Relaxed structures from a DFT study of a free-standing (010) film of 6 cation layers cut from monoclinic (P21/c) HfO2; with 1 × (O added as a peroxide) on each face per 26 Å² cell

They can include metastable forms, forms that only their symmetry keeps from distorting, and reference structures, such as a clean host or a free molecule. Many lattices were held, and may come from another functional. Learned potentials proposed many of the starting structures, and made any amorphous part.

A film (12 Hf and 26 O atoms), relaxed in r2SCAN+rVV10:
38
Lattice="5.0868 0 0 0.8486 5.1799 0 0 0 28.8" pbc="T T F"
O 3.114 0.503 6.993
O 0.427 2.595 7.045
O 2.807 4.732 7.004
Hf 1.484 1.335 8.12
Hf 4.46 3.895 8.106
O 0.005 0.027 8.943
O 2.967 2.606 8.973
O 5.51 2.687 9.628
O 3.442 5.178 9.602
Hf 4.022 1.265 10.471
Hf 1.898 3.963 10.484
O 0.634 0.63 11.396
O 3.204 2.766 11.634
O 3.162 0.259 12.102
O 0.86 3.378 12.152
Hf 1.714 1.599 12.898
Hf 4.332 3.817 13.33
O 5.065 1.864 13.958
O 2.722 2.809 14.33
O 2.298 0.219 14.47
O 5.489 4.454 14.842
Hf 3.908 1.227 15.47
Hf 2.139 4.19 15.902
O 0.436 0.788 16.649
O 3.587 2.849 16.699
O 2.78 0.177 17.166
O 1.059 3.22 17.405
Hf 1.474 1.373 18.316
Hf 4.447 3.856 18.329
O 5.087 0.097 19.173
O 3.019 2.588 19.199
O 2.544 0.016 19.827
O 0.431 2.617 19.858
Hf 4.037 1.305 20.695
Hf 1.91 3.925 20.68
O 0.005 0.006 21.755
O 2.385 2.142 21.796
O 3.54 3.093 21.807
